Relaxed structures from a DFT study of C on Si's site near the interface of SiO2 on 4H-SiC(1-100)

They can include metastable forms and reference structures, such as a clean host or a free molecule. Learned potentials proposed many of the starting structures, and made any amorphous part.

A periodic cell (C81H4O69Si111, charge +2), relaxed in r2SCAN:
265
Lattice="12.3112 0 0 0 10.0772 0 -0.1149 0.7693 25.09" pbc="T T T"
Si 7.639 5.177 0.191
Si 4.544 5.282 0.162
C 7.776 7.08 0.203
C 1.506 7.187 0.23
C 4.62 7.196 0.154
H 3.055 10.036 0.162
Si 10.766 5.151 0.344
Si 1.496 5.297 0.301
C 10.759 7.043 0.37
Si 6.179 7.781 1.044
Si 0.001 2.659 1.148
Si 6.112 2.699 1.128
Si 3.044 2.789 1.109
C 6.09 4.583 1.052
C 9.171 4.55 1.129
Si 3.073 7.769 1.116
Si 9.201 2.706 1.219
C 0.007 4.544 1.17
C 3.051 4.681 1.177
Si 9.23 7.769 1.19
Si 12.3 7.768 1.172
C 3.061 9.637 1.187
C 12.252 9.647 1.183
C 6.184 9.663 1.151
C 9.21 9.663 1.171
Si 1.517 0.204 2.023
Si 4.61 0.211 2.007
C 1.546 2.095 2.024
C 4.568 2.109 2
Si 7.681 0.198 2.076
Si 10.741 0.196 2.081
C 7.649 2.094 2.065
C 10.76 2.09 2.068
Si -0.01 5.209 2.938
Si 6.126 5.224 2.867
Si 9.198 5.221 2.909
Si 3.064 5.257 2.935
C -0.005 7.11 2.938
C 3.077 7.145 2.908
C 6.17 7.124 2.851
C 9.227 7.117 2.946
Si 1.532 2.715 3.803
Si 4.587 2.716 3.787
Si 7.666 2.715 3.819
Si 10.759 2.714 3.824
C 1.529 4.603 3.838
C 4.602 4.607 3.804
C 7.661 4.603 3.802
C 10.745 4.601 3.816
Si 7.685 7.745 3.8
Si 10.767 7.743 3.819
Si 1.54 7.756 3.799
Si 4.625 7.759 3.767
C 1.521 9.644 3.81
C 4.613 9.647 3.796
C 7.685 9.632 3.841
C 10.755 9.631 3.846
Si -0.008 0.198 4.698
Si 3.067 0.192 4.681
Si 6.139 0.193 4.693
Si 9.219 0.193 4.714
C -0.012 2.093 4.706
C 3.061 2.087 4.698
C 6.128 2.087 4.691
C 9.216 2.09 4.717
Si 1.525 5.232 5.604
Si 4.606 5.231 5.574
Si 7.673 5.232 5.578
Si 10.752 5.233 5.587
C 1.548 7.127 5.586
C 4.625 7.128 5.566
C 7.692 7.125 5.595
C 10.77 7.125 5.606
Si 0.014 7.754 6.448
Si -0.017 2.721 6.471
Si 3.058 2.71 6.462
Si 6.135 2.707 6.453
Si 9.217 2.72 6.481
C -0.03 4.607 6.502
C 3.068 4.6 6.496
C 6.136 4.594 6.471
C 9.215 4.609 6.488
Si 3.089 7.748 6.46
Si 6.156 7.749 6.461
Si 9.232 7.756 6.473
C -0.007 9.643 6.483
C 3.067 9.635 6.473
C 6.145 9.635 6.477
C 9.23 9.642 6.497
Si 10.771 0.229 7.348
C 4.6 2.079 7.334
Si 4.604 10.262 7.345
C 1.51 2.089 7.362
C 7.676 2.084 7.36
C 10.763 2.114 7.391
Si 1.53 10.273 7.357
Si 7.681 10.268 7.351
Si 6.134 5.214 8.235
C 0.034 7.127 8.239
C 6.174 7.107 8.247
Si 3.07 5.221 8.275
Si 9.22 5.228 8.264
Si 12.271 5.228 8.279
C 3.104 7.116 8.259
C 9.267 7.133 8.305
Si 10.848 7.852 9
Si 1.5 2.707 9.124
Si 4.601 2.699 9.081
Si 7.67 2.694 9.126
C 7.668 4.596 9.123
Si 4.653 7.727 9.134
Si 7.69 7.745 9.142
Si 1.577 7.752 9.125
C 4.61 9.609 9.128
C 7.684 9.618 9.133
C 10.79 9.681 9.137
Si 10.758 2.705 9.185
C 1.495 4.599 9.155
C 4.619 4.587 9.179
C 10.717 4.612 9.233
C 1.53 9.635 9.153
C 3.059 2.052 9.93
C 9.203 2.038 10.035
C 6.115 2.053 9.972
Si 3.081 10.236 10.014
Si 9.22 10.224 10.007
Si 6.136 10.25 9.987
C -0.005 2.109 10.113
Si 0.017 10.3 10.065
O 11.272 7.555 10.722
Si 1.471 5.225 10.92
Si 7.642 5.196 10.884
C 1.63 7.12 10.923
C 4.713 7.09 10.933
Si 4.644 5.192 10.991
C 7.713 7.167 11.027
Si 10.549 5.141 11.067
C 10.063 6.961 11.218
C 9.026 7.814 11.457
Si 3.031 2.706 11.626
Si 6.067 2.64 11.726
Si 9.177 2.584 11.816
C 3.018 4.588 11.761
Si 3.186 7.7 11.786
Si 6.171 7.792 11.837
Si 0.238 7.871 11.816
C 9.196 9.383 11.77
C 3.094 9.575 11.82
C 6.126 9.639 11.778
Si -0.05 2.724 11.938
C 9.038 4.434 11.857
C 6.197 4.518 11.892
C 12.188 4.662 11.922
C 0.054 9.665 11.881
C 7.594 2 12.626
C 4.509 2.092 12.619
Si 7.664 10.208 12.623
C 10.697 1.944 12.699
C 1.606 2.078 12.68
Si 1.6 10.264 12.731
Si 4.596 10.291 12.669
Si 10.752 10.12 12.752
O 8.663 4.974 13.192
O 3.329 6.937 13.245
O 12.125 7.121 13.181
Si 2.969 5.353 13.46
O 6.345 7.471 13.541
Si 7.153 4.379 13.566
Si 0.013 5.53 13.591
H 10.613 2.274 13.746
O 7.371 2.754 13.878
O 2.11 2.564 13.973
O 1.512 5.335 14.147
H 4.677 9.806 14.079
Si 3.756 2.798 14.153
O 1.692 9.691 14.242
O 7.631 9.691 14.217
O 3.97 4.426 14.348
O 10.73 9.651 14.316
Si 7.053 8.303 14.687
O 11.332 5.171 14.805
O 6.619 5.024 14.909
O 4.231 2.088 15.495
Si 1.692 8.975 15.698
O 2.702 7.697 15.768
Si 11.1 9.379 15.884
O 0.158 8.505 15.972
O 7.427 7.886 16.138
O 10.95 3.135 16.431
Si 11.283 4.719 16.371
Si 6.063 5.137 16.427
O 5.032 6.405 16.377
O 9.835 8.661 16.581
O 11.401 0.648 16.694
Si 3.925 7.488 16.831
O 2.222 10.074 16.771
Si 4.16 2.826 16.944
O 2.902 3.833 17.045
O 5.442 3.786 17.044
O 4.574 9.002 17.025
O 0.409 4.943 17.117
O 10.068 5.493 17.091
O 7.371 5.338 17.303
Si 11.626 2.045 17.428
Si 8.469 8.396 17.396
O 0.871 2.421 17.648
Si 3.551 10.12 17.719
Si 1.485 3.918 17.81
O 4.129 1.543 17.931
O 7.723 9.69 18.036
Si 8.764 5.54 18.056
O 3.271 7.054 18.239
O 8.654 7.152 18.424
O 10.994 2.117 18.902
O 8.866 4.355 19.16
O 3.19 9.547 19.182
O 1.797 4.322 19.337
Si 3.35 7.976 19.582
O 9.582 9.769 19.614
Si 8.011 10.229 19.587
O 7.887 1.796 19.848
O 4.843 7.765 20.144
O 11.701 8.143 20.332
Si 8.568 3.256 20.359
Si 11.289 2.151 20.507
O 2.097 7.573 20.484
O 7.017 9.322 20.534
Si 10.685 9.361 20.737
Si 1.213 4.329 20.851
O 0.223 3.058 20.966
O 0.385 5.719 21.045
O 11.547 10.709 21.012
O 9.934 2.802 21.099
Si 0.611 7.325 21.072
Si 6.12 8.053 21.095
O 6.956 6.669 21.237
O 7.802 4.182 21.47
O 2.445 4.147 21.922
O 9.688 8.985 21.941
Si 7.819 5.655 22.179
O 9.259 6.433 22.358
O 5.489 8.304 22.549
O 0.616 7.894 22.57
Si 9.39 7.902 23.071
O 2.942 8.962 23.105
Si 2.755 4.509 23.472
Si 1.411 8.793 23.634
Si 4.477 8.928 23.615
O 4.106 5.421 23.743
O 7.319 5.479 23.722
O 0.777 10.308 23.672
O 4.98 10.491 23.726
O 7.659 0.908 23.847
O 10.506 0.881 23.877
O 1.47 5.423 23.894
O 8.011 8.252 23.903
H 10.708 5.498 24.026
O 10.668 8.142 24.046
Si 6.183 1.122 24.54
Si 11.996 1.046 24.55
Si 9.082 1.216 24.588
O 2.871 3.264 24.555
O 5.97 2.732 24.741
O -0.079 2.664 24.76
O 9.092 2.838 24.809

A periodic cell (C81H4O69Si111, charge +1, net moment 1 μB), relaxed in r2SCAN:
265
Lattice="12.3112 0 0 0 10.0772 0 -0.1149 0.7693 25.09" pbc="T T T"
C 4.601 7.204 0.148
Si 7.62 5.18 0.183
Si 4.531 5.293 0.173
C 7.759 7.083 0.192
C 1.487 7.192 0.228
H 3.028 10.038 0.163
Si 10.747 5.151 0.338
Si 1.478 5.301 0.301
C 10.741 7.043 0.363
C 6.073 4.587 1.049
Si 6.158 7.785 1.041
Si 6.092 2.702 1.127
Si 12.291 2.659 1.147
Si 3.025 2.791 1.114
C 9.15 4.549 1.117
Si 3.05 7.772 1.12
C 6.162 9.666 1.148
Si 9.18 2.705 1.212
C 12.298 4.544 1.162
C 3.032 4.685 1.176
Si 9.21 7.768 1.184
Si 12.278 7.768 1.173
C 3.037 9.639 1.188
C 12.229 9.646 1.182
C 9.188 9.662 1.166
Si 1.492 0.202 2.028
Si 4.586 0.212 2.009
C 1.523 2.095 2.02
C 4.547 2.11 1.996
Si 7.66 0.198 2.075
Si 10.717 0.194 2.081
C 7.629 2.093 2.056
C 10.738 2.088 2.06
C 6.137 7.123 2.841
Si 6.102 5.223 2.865
Si 9.173 5.218 2.901
Si 12.275 5.206 2.934
Si 3.036 5.257 2.937
C 3.043 7.144 2.908
C 9.198 7.114 2.934
C 12.278 7.107 2.932
Si 1.504 2.711 3.803
Si 4.562 2.714 3.787
Si 7.643 2.71 3.814
Si 10.733 2.708 3.82
C 1.501 4.601 3.832
C 4.575 4.605 3.797
C 7.635 4.597 3.788
C 10.719 4.595 3.803
Si 7.652 7.74 3.79
Si 10.739 7.736 3.818
Si 1.503 7.752 3.811
Si 4.59 7.757 3.768
C 1.489 9.64 3.81
C 4.583 9.645 3.793
C 7.659 9.628 3.833
C 10.726 9.625 3.84
Si 3.034 0.187 4.684
Si 6.113 0.189 4.689
Si 9.193 0.185 4.717
Si 12.269 0.188 4.707
C 3.033 2.083 4.691
C 6.103 2.082 4.68
C 9.191 2.081 4.705
C 12.271 2.085 4.701
Si 1.489 5.228 5.604
Si 4.572 5.227 5.571
Si 7.643 5.225 5.566
Si 10.722 5.225 5.578
C 1.494 7.122 5.598
C 4.575 7.124 5.56
C 7.648 7.118 5.567
C 10.731 7.116 5.591
Si 6.109 2.701 6.445
Si 6.112 7.741 6.445
Si 3.026 2.705 6.459
Si 9.195 2.704 6.475
Si 12.261 2.709 6.471
C 3.035 4.596 6.489
C 6.105 4.587 6.452
C 9.187 4.591 6.464
C 12.25 4.597 6.488
Si 3.035 7.742 6.473
Si 9.188 7.742 6.456
Si 12.262 7.742 6.485
C 3.024 9.63 6.469
C 6.113 9.629 6.464
C 9.198 9.631 6.492
C 12.263 9.631 6.487
C 4.571 2.073 7.317
C 7.65 2.073 7.344
Si 4.568 10.255 7.329
Si 7.653 10.26 7.348
C 1.479 2.081 7.354
C 10.735 2.09 7.389
Si 1.483 10.263 7.366
Si 10.737 10.27 7.381
Si 6.103 5.208 8.217
Si 9.188 5.22 8.236
C 6.112 7.102 8.216
C 9.182 7.115 8.226
Si 3.029 5.219 8.273
Si 12.238 5.223 8.269
C 3.027 7.114 8.274
C 12.247 7.114 8.274
Si 1.469 2.701 9.12
Si 4.572 2.696 9.065
Si 7.65 2.685 9.111
C 1.465 4.59 9.147
C 7.641 4.575 9.087
Si 4.596 7.721 9.116
Si 7.646 7.737 9.086
Si 10.696 7.749 9.137
C 4.566 9.604 9.097
C 7.652 9.618 9.129
Si 10.736 2.708 9.178
C 4.59 4.582 9.159
C 10.697 4.606 9.205
Si 1.47 7.745 9.158
C 1.469 9.632 9.157
C 10.751 9.634 9.168
C 3.033 2.046 9.913
C 6.088 2.051 9.947
C 9.188 2.04 10.025
Si 3.035 10.226 9.984
Si 6.09 10.248 9.956
Si 9.205 10.217 10.026
C -0.032 2.106 10.114
Si -0.044 10.283 10.105
Si 7.654 5.211 10.827
Si 1.444 5.249 10.91
C 4.66 7.091 10.915
C 7.754 7.136 10.9
Si 4.631 5.197 10.967
Si 10.652 5.288 11.004
C 1.425 7.141 10.954
C 10.489 7.219 10.962
C 9.064 7.809 11.316
Si 3.02 2.701 11.609
Si 6.062 2.653 11.694
C 3.007 4.593 11.739
C 8.984 9.27 11.749
C 6.04 9.637 11.731
Si 9.217 2.651 11.781
C 9.105 4.546 11.792
Si 3.073 7.693 11.761
Si 6.192 7.782 11.758
Si 12.121 7.796 11.845
C 3.057 9.562 11.764
Si -0.023 2.78 11.919
C 6.207 4.53 11.851
C 12.225 4.677 11.909
C -0.008 9.659 11.925
C 7.621 2.039 12.571
C 4.508 2.087 12.593
Si 7.542 10.229 12.575
Si 4.537 10.273 12.626
C 1.607 2.046 12.668
C 10.738 2.115 12.744
Si 1.595 10.204 12.689
O 9.779 9.396 12.946
O 8.682 5.021 13.142
Si 11.044 10.403 13.106
O 3.293 6.937 13.219
O 12.074 7.094 13.336
Si 2.966 5.348 13.44
Si 7.175 4.41 13.507
O 6.444 7.454 13.463
Si 0.027 5.5 13.607
H 10.637 2.604 13.725
O 7.383 2.782 13.832
O 2.122 2.522 13.968
H 4.605 9.786 14.031
Si 3.764 2.79 14.132
O 1.529 5.303 14.163
O 1.779 9.61 14.191
O 7.449 9.793 14.196
O 3.977 4.421 14.325
Si 7.117 8.312 14.61
O 11.32 10.245 14.697
O 11.384 4.962 14.798
O 6.657 5.044 14.866
O 4.259 2.101 15.481
Si 1.839 8.958 15.665
O 2.852 7.684 15.753
O 7.571 7.879 16.038
O 0.336 8.502 16.099
Si 11.341 9.466 16.118
Si 11.388 4.544 16.365
Si 6.166 5.119 16.401
O 5.139 6.382 16.433
O 11.12 2.94 16.475
O 9.953 8.706 16.466
O 2.405 10.104 16.673
Si 4.268 2.811 16.939
Si 4.03 7.467 16.855
O 5.561 3.756 17.01
O 3.023 3.817 17.149
O 0.507 4.83 17.105
O 10.183 5.328 17.093
O 4.703 8.965 17.073
O 7.491 5.312 17.251
Si 8.598 8.394 17.3
O 11.55 10.537 17.294
Si 11.767 1.997 17.632
Si 3.673 10.116 17.692
O 1.024 2.351 17.793
O 4.294 1.519 17.917
Si 1.587 3.872 17.873
Si 8.873 5.505 18.021
O 7.832 9.661 17.986
O 3.311 7.051 18.24
O 8.817 7.139 18.314
O 11.087 2.35 19.042
O 3.213 9.566 19.139
O 8.908 4.379 19.192
O 1.803 4.322 19.4
Si 8.055 10.238 19.539
Si 3.365 8.002 19.564
O 9.632 9.831 19.621
O 7.917 1.811 19.807
O 4.852 7.8 20.143
O 11.731 8.205 20.325
Si 8.573 3.269 20.368
O 2.112 7.618 20.473
O 7.042 9.339 20.481
Si 11.297 2.232 20.645
Si 10.71 9.411 20.753
Si 1.222 4.369 20.909
O 0.399 5.767 21.049
O 11.555 0.686 21.069
Si 0.628 7.371 21.063
Si 6.133 8.09 21.081
O 9.894 2.816 21.197
O 0.217 3.128 21.16
O 6.958 6.701 21.229
O 7.762 4.198 21.45
O 2.487 4.19 21.933
O 9.696 8.984 21.928
Si 7.803 5.667 22.168
O 9.25 6.435 22.347
O 5.5 8.355 22.535
O 0.615 7.921 22.566
Si 9.386 7.904 23.06
O 2.934 8.971 23.102
Si 2.762 4.526 23.49
Si 1.405 8.807 23.641
Si 4.469 8.941 23.611
O 7.301 5.49 23.709
O 0.77 10.321 23.679
O 4.954 10.508 23.729
O 7.638 0.908 23.844
O 4.109 5.436 23.753
O 10.489 0.88 23.876
O 1.465 5.432 23.892
O 8.005 8.254 23.89
H 10.691 5.501 24.019
O 10.661 8.141 24.038
Si 6.163 1.13 24.543
Si 11.978 1.048 24.554
Si 9.063 1.215 24.586
O 2.864 3.272 24.557
O 5.954 2.74 24.737
O -0.099 2.667 24.756
O 9.072 2.837 24.801

A periodic cell (C81H4O69Si111, charge +2), relaxed in HSE06:
265
Lattice="12.3112 0 0 0 10.0772 0 -0.1149 0.7693 25.09" pbc="T T T"
Si 7.619 5.177 0.192
Si 4.526 5.29 0.184
C 7.761 7.081 0.199
C 1.486 7.188 0.244
C 4.601 7.201 0.163
H 3.025 10.03 0.177
Si 1.476 5.298 0.315
Si 10.744 5.148 0.354
C 10.739 7.04 0.372
Si 6.16 7.778 1.049
Si 6.09 2.698 1.139
Si 3.022 2.791 1.122
C 9.146 4.545 1.132
C 6.07 4.583 1.06
Si 3.05 7.766 1.131
Si 9.179 2.7 1.226
Si 12.29 2.653 1.158
C 12.296 4.538 1.176
C 3.03 4.683 1.19
Si 9.21 7.762 1.195
Si 12.277 7.763 1.182
C 3.035 9.634 1.202
C 12.228 9.641 1.2
C 6.161 9.661 1.164
C 9.186 9.657 1.184
Si 1.49 0.198 2.038
Si 4.585 0.207 2.015
C 1.523 2.09 2.032
C 4.544 2.105 2.005
Si 7.658 0.194 2.083
Si 10.716 0.189 2.09
C 7.627 2.088 2.067
C 10.737 2.083 2.072
Si 6.099 5.219 2.868
Si 9.171 5.212 2.906
Si 12.275 5.201 2.94
Si 3.034 5.253 2.946
C 3.041 7.139 2.923
C 6.135 7.118 2.851
C 9.198 7.108 2.947
C 12.278 7.101 2.943
Si 1.502 2.707 3.806
Si 4.559 2.71 3.787
Si 7.64 2.706 3.817
Si 10.732 2.703 3.823
C 1.499 4.596 3.842
C 4.574 4.601 3.804
C 7.633 4.593 3.795
C 10.718 4.59 3.809
Si 1.5 7.747 3.817
Si 7.65 7.735 3.791
Si 10.739 7.731 3.819
Si 4.589 7.753 3.772
C 1.486 9.634 3.821
C 4.58 9.64 3.8
C 7.657 9.623 3.842
C 10.726 9.619 3.851
Si 3.032 0.184 4.684
Si 6.109 0.186 4.684
Si 9.193 0.182 4.713
Si 12.268 0.184 4.708
C 3.031 2.079 4.695
C 6.101 2.077 4.682
C 9.19 2.076 4.708
C 12.27 2.08 4.706
Si 1.488 5.223 5.606
Si 4.568 5.223 5.57
Si 7.64 5.22 5.562
Si 10.723 5.22 5.574
C 1.49 7.117 5.612
C 4.573 7.119 5.57
C 7.645 7.112 5.572
C 10.732 7.11 5.596
Si 6.105 2.698 6.437
Si 6.11 7.739 6.438
Si 9.188 7.739 6.438
Si 3.023 2.703 6.455
Si 9.194 2.699 6.467
Si 12.261 2.705 6.468
C 3.034 4.593 6.492
C 6.103 4.584 6.452
C 9.187 4.586 6.46
C 12.247 4.593 6.493
Si 3.033 7.739 6.474
Si 12.258 7.739 6.485
C 3.021 9.627 6.472
C 6.108 9.624 6.462
C 9.198 9.626 6.494
C 12.261 9.626 6.493
C 4.57 2.071 7.313
C 7.648 2.069 7.338
Si 4.563 10.255 7.321
Si 7.646 10.26 7.323
C 1.478 2.078 7.353
C 10.732 2.085 7.389
Si 1.484 10.262 7.362
Si 10.737 10.269 7.369
Si 6.099 5.199 8.209
Si 9.189 5.208 8.219
C 6.112 7.094 8.224
C 9.184 7.108 8.217
Si 3.027 5.217 8.269
Si 12.237 5.212 8.267
C 3.026 7.112 8.279
C 12.24 7.107 8.294
Si 7.649 7.741 9.035
Si 1.469 2.7 9.111
Si 4.567 2.696 9.054
Si 7.644 2.677 9.096
C 1.462 4.59 9.146
C 7.645 4.569 9.071
Si 4.593 7.723 9.116
Si 10.687 7.755 9.104
C 4.564 9.604 9.091
C 7.64 9.61 9.107
Si 10.738 2.696 9.17
C 4.589 4.583 9.156
C 10.69 4.598 9.201
Si 1.474 7.746 9.159
C 1.469 9.631 9.154
C 10.748 9.627 9.174
C 3.033 2.046 9.903
C 6.088 2.052 9.935
Si 6.082 10.254 9.939
C 9.182 2.022 10.023
Si 3.035 10.23 9.978
Si 9.183 10.214 9.967
C -0.033 2.104 10.106
Si -0.033 10.286 10.101
Si 7.666 5.191 10.801
Si 1.443 5.251 10.903
C 4.672 7.097 10.912
C 7.795 7.146 10.901
Si 4.631 5.202 10.956
Si 10.644 5.262 10.991
C 1.424 7.145 10.953
C 10.436 7.219 10.997
C 9.071 7.798 11.277
Si 3.022 2.71 11.595
Si 6.064 2.662 11.676
C 3.008 4.601 11.725
C 6.051 9.648 11.714
Si 9.219 2.645 11.774
C 6.218 4.545 11.831
C 9.102 4.54 11.789
Si 3.079 7.7 11.757
Si 6.193 7.803 11.757
Si 12.139 7.812 11.842
C 8.984 9.218 11.752
C 3.07 9.569 11.758
Si -0.019 2.778 11.905
C 12.218 4.681 11.898
C 0.015 9.666 11.918
C 4.511 2.103 12.577
C 7.622 2.05 12.562
Si 7.539 10.243 12.566
Si 4.545 10.292 12.613
C 1.614 2.059 12.661
C 10.74 2.11 12.731
Si 1.614 10.215 12.689
O 9.828 9.366 12.852
O 8.686 5.014 13.114
Si 11.065 10.403 13.09
O 3.302 6.943 13.205
O 12.039 7.089 13.308
Si 2.962 5.359 13.425
O 6.477 7.484 13.445
Si 7.177 4.412 13.494
Si 0.016 5.502 13.603
H 10.641 2.592 13.715
O 7.391 2.784 13.802
O 2.122 2.545 13.934
H 4.633 9.809 14.017
Si 3.759 2.809 14.121
O 1.523 5.327 14.132
O 1.79 9.625 14.189
O 7.488 9.802 14.175
O 3.969 4.435 14.305
Si 7.123 8.336 14.612
O 11.281 10.217 14.674
O 11.39 4.972 14.802
O 6.637 5.05 14.832
O 4.253 2.122 15.465
O 2.857 7.696 15.749
Si 1.85 8.971 15.668
O 7.574 7.911 16.032
O 0.341 8.521 16.081
Si 11.337 9.468 16.115
Si 11.401 4.553 16.375
Si 6.169 5.128 16.381
O 5.147 6.394 16.42
O 11.128 2.953 16.472
O 9.956 8.707 16.476
O 2.42 10.11 16.671
Si 4.276 2.818 16.933
Si 4.037 7.476 16.851
O 5.565 3.768 16.986
O 0.522 4.833 17.103
O 10.201 5.335 17.106
O 4.714 8.971 17.05
O 3.029 3.811 17.159
O 7.518 5.311 17.187
Si 8.601 8.403 17.314
O 11.551 10.556 17.263
Si 11.769 2.008 17.63
Si 3.695 10.12 17.682
O 1.023 2.359 17.791
O 4.324 1.518 17.892
Si 1.594 3.873 17.882
Si 8.872 5.501 18.008
O 7.838 9.665 17.998
O 3.325 7.068 18.236
O 8.803 7.132 18.302
O 11.087 2.343 19.036
O 3.244 9.577 19.13
O 8.871 4.375 19.172
O 1.808 4.322 19.406
Si 3.372 8.015 19.562
O 9.616 9.826 19.647
Si 8.045 10.242 19.556
O 7.906 1.813 19.816
O 4.847 7.797 20.156
O 11.73 8.225 20.348
Si 8.556 3.277 20.362
O 2.103 7.655 20.454
O 7.028 9.343 20.485
Si 11.287 2.246 20.641
Si 10.702 9.421 20.776
Si 1.222 4.378 20.913
O 0.417 5.785 21.043
O 11.533 0.705 21.081
O 0.203 3.148 21.149
Si 0.634 7.388 21.065
Si 6.124 8.096 21.093
O 9.886 2.839 21.178
O 6.951 6.712 21.251
O 7.755 4.212 21.445
O 2.475 4.191 21.948
O 9.699 8.983 21.955
Si 7.794 5.672 22.179
O 9.24 6.436 22.367
O 5.491 8.369 22.543
O 0.633 7.92 22.575
Si 9.383 7.9 23.078
O 2.934 8.984 23.13
Si 2.756 4.525 23.503
Si 4.468 8.947 23.625
O 7.301 5.487 23.722
Si 1.406 8.807 23.655
O 0.763 10.314 23.7
O 4.101 5.434 23.77
O 4.956 10.509 23.753
O 7.639 0.906 23.869
O 10.486 0.875 23.904
O 1.462 5.427 23.912
O 8.009 8.248 23.92
H 10.681 5.499 24.035
O 10.654 8.123 24.061
Si 11.974 1.043 24.572
Si 6.165 1.129 24.559
Si 9.061 1.213 24.606
O 2.86 3.274 24.571
O -0.101 2.658 24.776
O 5.954 2.735 24.755
O 9.073 2.832 24.82
